Relaxed surfaces of Ba6IrO2 (C2/c)

Miller indices refer to the conventional cell with roughly a = 16.2 Å, b = 13.4 Å, c = 8.0 Å, beta = 109.2°. A slab's termination, or an adsorbate's site, needn't be the most stable one. Unless it was free, the lattice is the bulk crystal's, which may come from another functional.

A (100) slab (12 Ba, 2 Ir and 4 O atoms), relaxed in RPBE:
18
Lattice="7.8495 0 0 0 13.1937 0 0 0 19.4117" pbc="T T F"
Ba 0.23 3.331 7.872
Ba 4.155 9.862 7.872
Ba 4.351 5.663 7.978
Ba 0.426 7.531 7.978
Ba 3.319 1.028 8.244
Ba 7.244 12.166 8.244
O 0.744 1.053 8.595
O 4.669 12.141 8.595
Ir 1.962 5.22 9.706
Ir 5.887 7.973 9.706
O 3.181 1.053 10.817
O 7.105 12.141 10.817
Ba 0.606 1.028 11.168
Ba 4.531 12.166 11.168
Ba 7.424 5.663 11.434
Ba 3.499 7.531 11.434
Ba 3.694 3.331 11.54
Ba 7.619 9.862 11.54

A (100) slab with N added as an adsorbate (12 Ba, 2 Ir, 1 N and 4 O atoms), relaxed in RPBE with the first 10 atoms held:
19
Lattice="7.8495 0 0 0 13.1937 0 0 0 19.4117" pbc="T T F"
Ba 0.23 3.331 6.622
Ba 4.155 9.862 6.622
Ba 4.351 5.663 6.728
Ba 0.426 7.531 6.728
Ba 3.319 1.028 6.994
Ba 7.244 12.166 6.994
O 0.744 1.053 7.345
O 4.669 12.141 7.345
Ir 1.962 5.22 8.456
Ir 5.887 7.973 8.456
O 3.192 1.073 9.586
O 7.128 12.145 9.561
Ba 0.617 1.04 9.91
Ba 4.548 12.187 9.923
N 2.178 5.405 10.326
Ba 7.412 5.681 10.347
Ba 7.667 9.877 10.278
Ba 3.793 3.281 10.526
Ba 3.61 7.579 10.481

A (100) slab with N added as an adsorbate (12 Ba, 2 Ir, 1 N and 4 O atoms), relaxed in RPBE with the first 10 atoms held:
19
Lattice="7.8495 0 0 0 13.1937 0 0 0 19.4117" pbc="T T F"
Ba 0.23 3.331 6.622
Ba 4.155 9.862 6.622
Ba 4.351 5.663 6.728
Ba 0.426 7.531 6.728
Ba 3.319 1.028 6.994
Ba 7.244 12.166 6.994
O 0.744 1.053 7.345
O 4.669 12.141 7.345
Ir 1.962 5.22 8.456
Ir 5.887 7.973 8.456
N 5.862 3.919 8.021
O 3.214 0.981 9.482
O 7.133 12.108 9.56
Ba 7.149 5.367 9.783
Ba 0.685 1.022 9.894
Ba 4.097 3.342 9.854
Ba 4.552 12.135 9.918
Ba 3.402 7.456 10.182
Ba 7.576 9.787 10.272

A (100) slab (24 Ba, 4 Ir and 8 O atoms, net moment 0.1 μB), relaxed in r2SCAN+rVV10:
36
Lattice="7.8495 0 0 0 13.1937 0 0 0 26.6838" pbc="T T F"
Ba 4.28 5.689 7.875
Ba 0.356 7.505 7.875
Ba 0.228 3.339 7.96
Ba 4.153 9.855 7.96
Ba 3.279 0.956 8.148
Ba 7.204 12.238 8.148
O 0.748 1.069 8.561
O 4.672 12.124 8.561
Ir 1.919 5.378 9.576
Ir 5.843 7.816 9.576
O 3.215 1.113 10.623
O 7.139 12.081 10.623
Ba 0.699 0.878 11.151
Ba 4.624 12.316 11.151
Ba 7.384 5.701 11.333
Ba 3.459 7.493 11.333
Ba 3.655 3.383 11.369
Ba 7.58 9.811 11.369
Ba 6.82 3.214 15.315
Ba 2.895 9.98 15.315
Ba 3.091 0.896 15.351
Ba 7.016 12.298 15.351
Ba 1.927 5.719 15.533
Ba 5.851 7.475 15.533
O 7.26 5.484 16.061
O 3.335 7.709 16.061
Ir 0.707 1.219 17.108
Ir 4.631 11.975 17.108
O 1.878 5.528 18.123
O 5.803 7.666 18.123
Ba 7.196 5.641 18.536
Ba 3.271 7.552 18.536
Ba 2.397 3.258 18.723
Ba 6.322 9.936 18.723
Ba 6.195 0.908 18.809
Ba 2.27 12.286 18.809

A (100) slab with Ba6Ir beyond the crystal's formula (48 Ba, 8 Ir and 14 O atoms, net moment 0.8 μB), relaxed in r2SCAN+rVV10:
70
Lattice="13.1937 0 0 0 15.699 0 0 0 26.6838" pbc="T T F"
Ba 5.706 3.493 7.827
Ba 3.39 7.529 7.776
Ba 9.891 3.672 7.905
Ba 12.391 8.471 7.933
Ba 7.554 15.282 7.899
Ba 7.567 7.422 7.979
Ba 5.713 11.346 7.963
Ba 3.355 15.413 7.966
Ba 0.995 4.497 8.082
Ba 12.272 0.605 8.158
Ba 9.924 11.419 8.228
Ba 0.975 12.362 8.297
O 12.16 3.15 8.512
O 1.093 7.069 8.509
O 1.094 14.898 8.603
O 12.215 10.794 8.868
Ir 5.18 5.861 9.528
Ir 7.851 1.993 9.553
Ir 5.405 13.728 9.607
Ir 7.805 9.746 9.754
O 12.109 0.754 10.627
O 1.161 4.585 10.565
O 1.143 12.553 10.762
Ba 12.287 3.267 11.11
Ba 1.172 7.009 11.052
Ba 0.925 15.088 11.207
Ba 5.744 0.428 11.345
Ba 3.416 3.972 11.302
Ba 7.467 4.372 11.299
Ba 5.53 8.206 11.317
Ba 9.854 0.262 11.381
Ba 12.424 11.225 11.394
Ba 7.495 12.226 11.442
Ba 3.447 12.096 11.467
Ba 9.59 8.203 11.553
Ba 10.201 12.72 15.13
Ba 12.296 8.697 15.242
Ba 3.15 8.827 15.216
Ba 0.853 4.796 15.339
Ba 9.937 4.962 15.303
Ba 7.367 9.698 15.29
Ba 12.324 0.852 15.385
Ba 3.181 1.252 15.382
Ba 1.067 12.717 15.367
Ba 5.672 5.835 15.477
Ba 7.503 1.957 15.574
Ba 5.425 13.914 15.632
O 5.454 8.37 15.922
O 5.436 0.639 16.119
O 7.682 4.47 16.057
Ir 11.985 11.177 16.93
Ir 11.939 3.231 17.131
Ir 1.192 7.196 17.077
Ir 1.417 15.062 17.156
O 7.575 10.13 17.816
O 5.503 6.025 18.081
O 7.63 2.074 18.172
O 5.504 13.854 18.175
Ba 5.622 8.561 18.387
Ba 7.519 4.619 18.526
Ba 9.866 9.504 18.456
Ba 5.602 0.727 18.602
Ba 3.242 5.51 18.718
Ba 0.884 9.577 18.721
Ba 12.224 13.501 18.705
Ba 9.899 1.552 18.779
Ba 12.237 5.641 18.784
Ba 7.399 12.452 18.751
Ba 0.891 1.731 18.856
Ba 3.207 13.394 18.908

A (100) slab with Ba10O2 beyond the crystal's formula (46 Ba, 6 Ir and 14 O atoms, net moment 2.9 μB), relaxed in r2SCAN+rVV10:
66
Lattice="13.1937 0 0 0 15.699 0 0 0 26.6838" pbc="T T F"
Ba 7.936 7.94 7.181
Ba 5.495 11.446 7.713
Ba 7.468 15.404 7.755
Ba 10.029 3.974 7.942
Ba 9.851 11.756 7.942
Ba 3.315 15.637 7.986
Ba 5.927 3.668 8.106
Ba 1.166 4.534 8.126
Ba 12.411 8.801 8.129
Ba 12.244 0.758 8.157
Ba 0.97 12.589 8.212
O 12.298 3.298 8.51
O 12.114 11.185 8.6
O 1.048 15.075 8.621
Ir 7.691 9.792 9.282
Ir 7.939 2.154 9.519
Ir 5.412 13.833 9.471
O 1.192 4.832 10.563
Ba 5.59 8.161 10.628
O 12.159 8.652 10.553
O 12.062 0.841 10.653
O 1.109 12.596 10.667
Ba 12.325 3.341 11.106
Ba 9.792 8.131 11.148
Ba 5.75 0.497 11.232
Ba 12.339 11.19 11.232
Ba 7.428 12.185 11.174
Ba 0.845 15.111 11.225
Ba 9.805 0.187 11.256
Ba 0.782 7.215 11.395
Ba 3.372 12.179 11.454
Ba 3.203 4.045 11.667
Ba 7.882 4.118 11.694
Ba 11.908 1.106 14.99
Ba 3.394 1.18 15.016
Ba 3.225 8.744 15.23
Ba 5.815 13.708 15.289
Ba 9.986 5.037 15.428
Ba 0.847 4.727 15.451
Ba 5.752 5.812 15.459
Ba 12.362 8.738 15.51
Ba 7.451 9.733 15.452
Ba 9.998 12.792 15.536
Ba 7.465 1.883 15.578
O 7.728 4.383 16.031
O 5.488 8.327 16.017
O 5.405 0.392 16.121
O 7.632 12.271 16.131
Ba 1.007 12.762 16.056
Ir 11.852 3.07 17.165
Ir 1.185 7.09 17.213
Ir 12.099 11.131 17.402
O 5.549 5.848 18.063
O 7.676 9.738 18.084
O 7.493 1.926 18.174
Ba 7.546 4.466 18.527
Ba 5.626 8.334 18.472
Ba 5.431 0.691 18.558
Ba 0.67 1.556 18.578
Ba 7.38 12.122 18.555
Ba 9.761 1.25 18.741
Ba 3.282 5.286 18.698
Ba 9.94 9.167 18.742
Ba 12.322 5.519 18.929
Ba 1.102 9.477 18.971
Ba 11.855 12.983 19.503

A (100) slab with Ba6Ir beyond the crystal's formula (24 Ba, 4 Ir and 6 O atoms, net moment 1.3 μB), relaxed in r2SCAN+rVV10:
34
Lattice="7.8495 0 0 0 13.1937 0 0 0 26.6838" pbc="T T F"
Ba 0.401 3.443 7.805
Ba 4.455 5.743 7.946
Ba 0.528 7.627 8.013
Ba 7.273 12.449 7.971
Ba 4.332 9.954 8.16
Ba 3.402 1.024 8.259
O 0.823 1.148 8.568
O 4.919 12.255 8.832
Ir 2.057 5.234 9.593
Ir 6.003 7.872 9.755
O 3.186 1.185 10.726
Ba 0.733 1.252 11.124
Ba 4.381 12.346 11.347
Ba 3.846 3.463 11.419
Ba 7.555 5.609 11.359
Ba 3.537 7.481 11.436
Ba 7.574 9.665 11.531
Ba 2.901 10.126 15.153
Ba 6.938 12.309 15.248
Ba 2.919 0.988 15.324
Ba 6.628 3.134 15.265
Ba 6.094 7.444 15.337
Ba 1.893 5.345 15.56
O 7.289 5.412 15.958
Ir 4.472 11.919 16.928
Ir 0.568 1.363 17.091
O 5.556 7.536 17.852
O 1.802 5.449 18.116
Ba 7.073 5.573 18.424
Ba 6.143 9.836 18.524
Ba 6.02 0.853 18.738
Ba 3.202 7.342 18.712
Ba 2.097 12.164 18.671
Ba 2.225 3.154 18.879

A (100) slab with H added as an adsorbate (12 Ba, 1 H, 2 Ir and 4 O atoms), relaxed in RPBE with the first 10 atoms held:
19
Lattice="7.8495 0 0 0 13.1937 0 0 0 19.4117" pbc="T T F"
Ba 0.23 3.331 6.622
Ba 4.155 9.862 6.622
Ba 4.351 5.663 6.728
Ba 0.426 7.531 6.728
Ba 3.319 1.028 6.994
Ba 7.244 12.166 6.994
O 0.744 1.053 7.345
O 4.669 12.141 7.345
Ir 1.962 5.22 8.456
Ir 5.887 7.973 8.456
H 1.409 3.697 8.987
O 3.218 1.053 9.584
O 7.105 12.138 9.561
Ba 0.631 1.013 9.922
Ba 4.538 12.144 9.914
Ba 7.444 5.681 10.191
Ba 3.533 7.561 10.21
Ba 3.763 3.305 10.33
Ba 7.648 9.865 10.27

A (100) slab with H added as an adsorbate (12 Ba, 1 H, 2 Ir and 4 O atoms), relaxed in RPBE with the first 10 atoms held:
19
Lattice="7.8495 0 0 0 13.1937 0 0 0 19.4117" pbc="T T F"
Ba 0.23 3.331 6.622
Ba 4.155 9.862 6.622
Ba 4.351 5.663 6.728
Ba 0.426 7.531 6.728
Ba 3.319 1.028 6.994
Ba 7.244 12.166 6.994
O 0.744 1.053 7.345
O 4.669 12.141 7.345
Ir 1.962 5.22 8.456
Ir 5.887 7.973 8.456
O 3.186 1.049 9.569
O 7.166 12.149 9.577
Ba 0.615 1.071 9.907
Ba 4.542 12.137 9.934
Ba 7.441 5.695 10.194
Ba 3.537 7.653 10.202
Ba 0.019 9.916 10.25
Ba 3.696 3.352 10.266
H 2.68 10.19 10.601

A (100) slab with OH added as an adsorbate (12 Ba, 1 H, 2 Ir and 5 O atoms), relaxed in RPBE with the first 10 atoms held:
20
Lattice="7.8495 0 0 0 13.1937 0 0 0 19.4117" pbc="T T F"
Ba 0.23 3.331 6.622
Ba 4.155 9.862 6.622
Ba 4.351 5.663 6.728
Ba 0.426 7.531 6.728
Ba 3.319 1.028 6.994
Ba 7.244 12.166 6.994
O 0.744 1.053 7.345
O 4.669 12.141 7.345
Ir 1.962 5.22 8.456
Ir 5.887 7.973 8.456
O 7.105 12.176 9.547
O 3.201 1.062 9.555
Ba 0.613 1.012 9.923
Ba 4.57 12.19 9.916
Ba 3.297 7.523 10.243
Ba 3.702 3.336 10.294
Ba 7.47 5.78 10.321
Ba 7.594 9.775 10.306
O 0.943 7.733 11.628
H 0.999 7.737 12.597

A (100) slab with OH added as an adsorbate (12 Ba, 1 H, 2 Ir and 5 O atoms), relaxed in RPBE with the first 10 atoms held:
20
Lattice="7.8495 0 0 0 13.1937 0 0 0 19.4117" pbc="T T F"
Ba 0.23 3.331 6.622
Ba 4.155 9.862 6.622
Ba 4.351 5.663 6.728
Ba 0.426 7.531 6.728
Ba 3.319 1.028 6.994
Ba 7.244 12.166 6.994
O 0.744 1.053 7.345
O 4.669 12.141 7.345
Ir 1.962 5.22 8.456
Ir 5.887 7.973 8.456
O 3.179 1.048 9.57
O 7.158 12.159 9.577
Ba 0.606 1.072 9.909
Ba 4.509 12.106 9.95
Ba 7.443 5.71 10.187
Ba 3.55 7.688 10.244
Ba 3.7 3.34 10.273
Ba 0.067 9.96 10.291
O 2.69 10.213 11.03
H 2.757 10.258 12.002

A (110) slab (24 Ba, 4 Ir and 8 O atoms, net moment 3.1 μB), relaxed in r2SCAN+rVV10 with the first 21 atoms held:
36
Lattice="7.8495 0 0 2.6254 9.9162 0 0 0 36.0619" pbc="T T F"
Ba 6.823 6.376 12.93
O 7.137 0.017 13.08
Ba 4.61 0.542 13.242
Ba 3.072 4.839 14.685
Ba 10.202 8.974 15.246
Ir 8.513 6.298 15.633
Ba 6.997 3.647 16.023
Ba 6.103 7.408 16.974
Ir 4.588 4.757 17.363
Ba 2.899 2.081 17.751
Ba 2.179 6.216 18.311
Ba 5.865 0.597 19.754
O 3.338 1.122 19.916
Ba 6.277 4.679 20.066
Ba 4.566 9.334 21.077
O 5.838 2.638 21.267
O 9.888 9.556 21.579
Ba 3.311 2.86 21.77
Ba 9.449 7.515 22.781
O 1.913 1.156 22.931
Ba 7.235 1.681 23.093
Ba 7.623 1.14 8.157
Ba 5.796 9.333 9.912
O 0.616 0.075 9.998
Ba 4.044 3.447 10.271
O 3.246 1.516 11.329
Ba 9.771 8.206 11.262
O 7.271 8.428 11.687
Ba 0.726 1.754 12.032
Ba 5.527 5.889 24.064
Ba 2.772 0.11 24.975
Ir 3.479 7.546 25.475
Ir 7.485 7.537 25.486
Ba 1.543 5.335 26.141
Ba 9.354 9.27 26.942
Ba 5.458 7.091 27.653

A (310) slab (36 Ba, 6 Ir and 12 O atoms, net moment 2.1 μB), relaxed in r2SCAN+rVV10 with the first 30 atoms held:
54
Lattice="7.8495 0 0 2.6254 21.13 0 0 0 32.0923" pbc="T T F"
Ba 3.072 15.188 12.523
Ba 3.652 3.765 12.586
O 3.212 1.399 12.697
Ba 0.685 1.361 13.245
Ba 6.997 13.51 13.151
O 9.762 20.443 13.478
Ba 2.899 11.318 13.949
Ba 7.235 20.831 13.866
Ir 8.513 16.037 14.042
Ir 4.588 13.866 14.854
Ba 2.352 18.585 14.947
Ba 5.865 9.072 15.03
O 3.338 9.46 15.418
Ba 1.94 7.412 15.651
Ba 6.103 16.393 15.745
O 7.263 7.374 16.198
Ba 6.823 5.008 16.31
Ba 2.179 14.715 16.373
Ba 3.072 2.83 17.146
Ba 6.277 12.538 17.209
O 5.838 10.172 17.32
Ba 6.997 1.152 17.773
Ba 3.311 10.134 17.868
O 1.913 8.085 18.101
Ba 7.235 8.474 18.489
Ba 5.524 20.091 18.572
Ir 0.663 3.679 18.665
Ir 4.588 1.509 19.477
Ba 2.352 6.227 19.569
Ba 8.49 17.844 19.652
Ba 3.664 4.331 8.165
Ba 7.603 6.577 8.596
Ba 7.59 2.717 9.597
Ir 1.71 5.074 10.301
Ir 5.582 5.127 10.259
Ba 3.107 0.347 10.436
O 0.589 0.692 10.806
Ba 3.661 7.342 10.755
Ba 9.776 19.739 11.082
O 7.249 19.753 11.518
Ba 6.783 17.414 11.755
Ba 7.537 5.876 12.311
Ba 4.528 16.185 20.13
O 5.985 18.204 20.072
Ba 6.153 4.074 20.351
Ba 9.046 13.856 20.863
O 2.001 16.063 20.864
Ba 2.233 2.31 21.013
Ba 6.313 0.138 21.748
O 8.48 18.906 22.001
Ba 5.966 18.858 22.45
O 4.622 16.7 22.732
Ba 9.922 17.195 23.098
Ba 5.472 14.878 23.833

A (021) slab (36 Ba, 6 Ir and 12 O atoms, net moment 2.3 μB), relaxed in r2SCAN+rVV10 with the first 25 atoms held:
54
Lattice="11.2081 0 0 3.8747 13.8939 0 0 0 31.3966" pbc="T T F"
Ir 4.115 2.914 12.684
Ba 8.165 9.027 12.824
Ba 3.248 10.206 13.072
Ba 4.895 5.731 13.649
O 12.906 12.075 13.822
Ba 8.889 4.424 14.169
Ba 11.584 7.207 14.211
O 9.766 8.934 14.621
Ba 5.755 1.373 14.785
Ba 2.011 2.726 14.774
O 13.083 9.059 14.938
Ba 11.264 10.786 15.348
Ba 13.959 13.569 15.391
O 9.942 5.918 15.737
Ba 6.745 12.261 15.91
Ba 8.392 7.786 16.487
Ba 3.476 8.966 16.736
Ir 3.65 1.185 16.875
Ir 4.331 11.91 17.608
Ba 4.506 4.13 17.747
Ba 10.798 5.309 17.996
Ba 1.236 0.834 18.573
O 9.247 7.177 18.746
Ba 7.925 2.309 19.135
Ba 9.105 13.42 19.092
Ba 8.217 0.465 7.923
Ba 1.481 2.114 8.086
Ba 3.961 12.209 9.447
Ba 12.545 9.139 9.456
O 11.59 3.553 9.72
Ba 5.97 7.333 9.725
Ba 9.819 5.394 9.848
O 13.264 13.852 9.845
O 1.405 0.461 9.853
O 13.44 10.784 10.804
Ba 6.36 3.272 10.856
Ba 2.31 4.638 10.925
Ba 10.746 1.652 11.191
Ba 3.342 0.161 11.384
Ba 11.843 12.607 11.643
Ir 7.341 6.025 11.771
Ba 13.197 12.018 19.495
Ba 10.533 8.887 19.804
O 5.918 4.242 19.879
Ir 2.608 9.156 19.917
Ba 5.455 10.406 19.951
O 9.556 4.129 20.056
Ir 12.931 6.772 20.095
Ba 7.919 5.9 20.43
O 6.366 1.074 20.5
Ba 4.341 6.392 20.661
Ba 11.518 4.389 21.536
Ba 5.064 2.641 21.61
Ba 13.188 8.667 22.676

A (021) slab (60 Ba, 10 Ir and 20 O atoms, net moment 4.1 μB), relaxed in r2SCAN+rVV10 with the first 25 atoms held:
90
Lattice="11.2081 0 0 3.8747 13.8939 0 0 0 41.244" pbc="T T F"
Ir 4.331 11.91 17.608
Ba 4.506 4.13 17.747
Ba 10.798 5.309 17.996
Ba 1.236 0.834 18.573
O 9.247 7.177 18.746
Ba 7.925 2.309 19.135
Ba 9.105 13.42 19.092
O 6.107 4.036 19.545
Ba 5.971 10.369 19.709
Ba 13.435 11.722 19.697
O 9.424 4.161 19.862
Ba 7.606 5.888 20.272
Ba 10.301 8.671 20.314
O 6.284 1.02 20.661
Ba 3.087 7.364 20.834
Ba 4.733 2.889 21.411
Ba 11.025 4.068 21.659
Ir 3.866 10.181 21.799
Ir 11.881 7.013 22.531
Ba 4.722 13.126 22.671
Ba 7.139 0.411 22.919
Ba 12.66 9.83 23.497
O 5.589 2.28 23.669
Ba 5.446 8.522 24.016
Ba 8.141 11.306 24.058
Ba 8.243 0.645 7.985
Ba 1.557 2.088 8.169
Ba 3.939 12.198 9.425
Ba 12.601 9.033 9.528
Ba 9.792 5.245 9.741
Ba 5.928 7.273 9.661
O 11.61 3.492 9.787
O 1.402 0.408 9.912
O 13.261 13.835 9.857
Ba 6.255 3.257 10.839
O 13.447 10.766 10.796
Ba 2.244 4.651 11.06
Ba 10.754 1.599 11.264
Ba 3.337 0.146 11.432
Ba 11.79 12.565 11.586
Ir 7.364 5.964 11.681
Ba 8.411 8.917 12.544
Ir 4.002 2.944 12.728
Ba 3.247 10.273 13.105
Ba 5.052 5.823 13.61
O 12.805 12.091 13.787
Ba 8.871 4.404 14.231
Ba 11.655 7.172 14.285
O 9.794 8.888 14.516
Ba 5.742 1.372 14.776
Ba 2.011 2.673 14.907
O 13.123 9.106 14.935
Ba 11.225 10.756 15.34
Ba 13.85 13.53 15.466
O 9.931 5.934 15.752
Ba 6.704 12.301 15.789
Ba 8.415 7.832 16.467
Ba 3.478 8.975 16.769
Ir 3.709 1.184 16.955
O 6.256 12.973 24.507
Ba 2.287 5.567 24.644
Ba 9.764 6.851 24.622
O 9.586 13.18 24.876
Ba 3.892 1.006 25.112
Ba 6.617 3.832 25.225
O 6.582 9.971 25.539
Ba 10.478 2.499 25.988
Ba 4.915 11.73 26.302
Ir 11.431 5.407 26.805
Ba 11.052 13.1 26.878
Ir 8.056 2.42 27.717
Ba 7.811 9.54 27.707
Ba 12.196 8.252 27.95
O 6.091 11.282 28.448
Ba 4.909 6.849 28.488
Ba 2.033 3.838 28.603
Ba 9.133 5.078 28.614
Ba 5.646 2.737 29.529
Ba 7.247 13.139 29.464
O 6.598 8.354 29.716
O 3.789 5.095 29.836
O 2.931 8.382 29.787
Ir 9.971 10.85 29.831
Ba 9.22 0.89 29.971
Ir 10.323 13.363 29.958
Ba 4.931 10.083 30.283
Ba 12.475 10.587 30.758
Ba 8.528 8.583 31.277
Ba 2.632 6.55 31.394
Ba 9.662 12.845 32.58

A (13-1) slab (60 Ba, 10 Ir and 20 O atoms, net moment 5.7 μB), relaxed in r2SCAN+rVV10 with the first 18 atoms held:
90
Lattice="14.4241 0 0 5.7129 13.9056 0 0 0 36.9785" pbc="T T F"
Ba 8.581 10.812 17.286
Ba 12.362 8.537 17.488
Ba 9.57 1.557 17.61
Ba 19.336 13.053 17.64
Ba 5.003 4.585 17.811
O 6.387 6.717 17.806
O 16.942 9.04 17.781
Ba 15.767 6.823 18.182
Ir 12.636 1.835 18.438
Ir 7.835 13.401 18.541
Ba 4.704 8.413 18.796
O 3.529 6.195 19.197
O 14.084 8.518 19.172
Ba 15.467 10.65 19.167
Ba 1.135 2.182 19.339
Ba 10.901 13.678 19.368
Ba 8.109 6.699 19.49
Ba 11.89 4.423 19.692
Ba 14.382 2.386 8.113
Ba 8.267 12.715 9.591
Ba 4.748 2.863 9.797
Ba 9.139 0.832 10.091
O 13.928 1.812 10.281
Ba 16.459 6.178 10.31
O 3.634 0.756 10.648
Ba 18.655 13.407 10.682
Ir 4.75 5.432 11.335
O 10.998 1.084 11.445
Ba 12.198 3.339 11.443
O 6.657 13.021 11.361
Ba 7.774 5.647 11.492
Ba 4.616 8.482 11.707
Ba 1.541 1.584 11.847
Ba 14.714 10.14 11.983
Ba 10.919 13.495 12.24
Ir 16.415 7.84 12.802
Ba 10.65 9.394 13.549
Ba 6.902 11.774 13.506
O 8.185 5.179 13.819
Ba 13.949 6.675 13.823
O 12.034 3.114 13.898
Ba 3.441 5.11 13.928
Ba 10.7 0.878 13.968
Ba 6.926 3.057 14.368
Ir 9.728 12.074 14.629
Ir 13.48 9.483 14.702
Ba 10.29 4.64 15.016
Ba 6.838 6.837 15.33
O 9.207 2.39 15.371
O 5.403 4.804 15.41
Ba 16.665 9.714 15.416
Ba 12.715 12.195 15.532
Ba 13.707 2.874 15.696
Ba 3.164 0.67 15.978
Ba 11.594 0.66 21.001
Ba 6.764 12.361 21.282
Ba 7.755 3.04 21.447
Ba 3.806 5.522 21.562
Ba 13.633 8.398 21.648
O 15.068 10.431 21.568
O 11.263 12.845 21.608
Ba 10.18 10.595 21.963
Ir 10.743 3.161 22.35
Ir 6.991 5.752 22.276
Ba 13.545 12.178 22.61
Ba 4.058 0.452 23.01
Ba 17.03 10.126 23.051
O 8.437 12.122 23.081
Ba 6.522 8.561 23.155
O 12.286 10.056 23.159
Ba 9.821 5.841 23.43
Ba 13.568 3.461 23.472
Ir 4.056 7.396 24.177
Ba 9.551 1.74 24.739
Ba 5.757 5.095 24.996
Ba 18.93 13.651 25.131
Ba 15.855 6.753 25.272
O 3.76 0.246 25.534
Ba 12.697 9.588 25.487
Ba 8.273 11.896 25.536
O 13.814 2.215 25.618
Ir 15.721 9.803 25.643
O 11.124 0.574 26.33
Ba 1.815 1.828 26.297
Ba 4.012 9.058 26.669
O 6.543 13.423 26.698
Ba 5.619 0.498 26.888
Ba 15.723 12.372 27.182
Ba 12.204 2.52 27.388
Ba 6.089 12.849 28.866

A (011) slab (48 Ba, 8 Ir and 16 O atoms, net moment 4.8 μB), relaxed in r2SCAN+rVV10 with the first 36 atoms held:
72
Lattice="15.3521 0 0 2.6847 15.4794 0 0 0 30.8221" pbc="T T F"
O 2.6 1.61 12.371
Ba 3.891 10.123 12.491
Ir 16.702 8.404 12.751
Ba 14.06 6.625 12.882
Ba 6.263 6.646 12.951
Ba 5.103 14.71 13.243
Ba 8.684 2.65 13.367
O 9.704 9.682 13.461
Ba 12.137 10.212 13.486
Ba 9.913 7.234 14.11
O 12.347 7.764 14.135
Ba 13.366 14.796 14.228
Ba 1.596 2.736 14.353
Ba 15.787 10.8 14.645
Ba 7.99 10.821 14.714
Ir 5.348 9.042 14.844
Ba 2.808 7.323 15.105
O 1.414 0.356 15.224
O 13.625 10.333 15.598
Ba 12.231 3.367 15.717
Ir 9.69 1.648 15.978
Ba 9.733 15.348 16.109
Ba 17.288 15.369 16.177
Ba 13.443 7.953 16.469
Ba 4.357 11.373 16.594
O 2.692 2.926 16.687
Ba 5.125 3.455 16.713
Ba 2.902 0.478 17.336
O 5.335 1.008 17.361
Ba 6.354 8.039 17.455
Ba 12.621 11.459 17.579
Ba 8.776 4.044 17.871
Ba 0.979 4.065 17.94
Ir 13.689 2.285 18.071
Ba 11.148 0.567 18.331
O 12.439 9.079 18.451
Ba 16.262 14.417 8.052
Ba 7.734 0.788 9.105
Ba 5.781 13.488 9.54
O 15.583 12.727 9.687
O 13.925 0.382 9.975
Ba 15.614 10.247 10.173
Ba 13.096 13.208 10.185
Ir 7.936 15.414 10.23
Ba 1.044 1.328 10.306
Ba 12.049 1.78 10.778
Ba 2.292 6.534 10.835
O 4.014 14.434 10.945
Ba 8.854 9.268 11.13
Ba 16.984 13.857 11.533
Ir 9.517 0.163 11.573
Ba 4.724 2.343 11.656
O 8.383 7.237 12.139
Ba 9.477 14.081 12.123
O 6.656 3.453 18.683
Ba 8.246 12.088 18.699
Ba 10.315 8.346 19.167
Ir 5.522 10.527 19.249
Ba 16.092 12.312 19.289
Ba 6.185 1.422 19.692
O 13.709 11.735 19.877
Ba 12.747 4.156 19.987
Ba 2.99 8.909 20.044
Ba 13.995 9.361 20.516
Ba 14.776 0.443 20.649
Ir 9.787 10.755 20.592
Ba 4.627 12.961 20.638
O 16.465 10.307 20.847
O 17.492 13.442 21.135
Ba 11.943 12.681 21.283
Ba 7.304 9.902 21.717
Ba 16.813 11.752 22.77

A (31-1) slab (36 Ba, 6 Ir and 12 O atoms, net moment 0.1 μB), relaxed in r2SCAN+rVV10:
54
Lattice="11.2081 0 0 -4.1069 14.7926 0 0 0 29.6226" pbc="T T F"
Ba -2.355 10.45 7.822
Ba -0.578 3.186 7.877
O 7.57 12.393 7.907
Ba 5.425 12.51 8.895
Ba -2.464 14.269 9.051
O 0.626 1.758 9.36
Ba 6.812 3.518 9.363
Ba -0.121 7.286 9.462
Ir 9.151 4.872 9.873
Ba 7.347 7.479 10.611
O 6.838 13.577 10.6
Ir -1.69 9.497 10.72
Ba 2.082 3.378 10.774
Ba 10.139 1.093 11.235
Ba 0.718 11.285 11.163
Ba 7.651 11.823 12.123
O 0.336 2.799 12.472
Ba 3.081 8.199 12.468
Ba 5.19 0.709 12.606
O 3.618 2.529 12.555
Ba 9.873 4.587 12.684
Ba 4.971 4.395 13.735
Ba -0.995 8.761 13.658
Ir 1.481 10.4 14.046
O 3.991 6.667 14.081
Ba 3.521 12.57 14.221
Ba 1.789 2.034 14.293
Ba 5.528 8.328 15.329
Ba -0.31 12.585 15.401
O 3.326 3.695 15.541
Ir 1.729 14.754 15.577
Ba 2.346 5.967 15.887
Ba 8.312 1.601 15.965
Ba 8.653 5.775 16.938
Ba 2.127 9.653 17.017
O 3.699 7.833 17.068
Ba 4.236 2.163 17.154
O 6.982 7.563 17.151
Ba 6.768 13.332 17.5
Ba 8.386 9.269 18.387
Ba 2.492 13.87 18.459
Ba 5.235 6.984 18.848
Ir 9.008 0.865 18.902
Ba -0.03 2.883 19.011
O 7.581 11.578 19.022
Ir 9.374 5.49 19.75
Ba 7.438 3.076 20.161
Ba 0.505 6.844 20.259
O 6.691 8.604 20.263
Ba 5.675 10.886 20.572
Ba -2.214 12.645 20.728
Ba 7.895 7.176 21.745
O 6.848 12.761 21.715
Ba 5.566 14.704 21.801
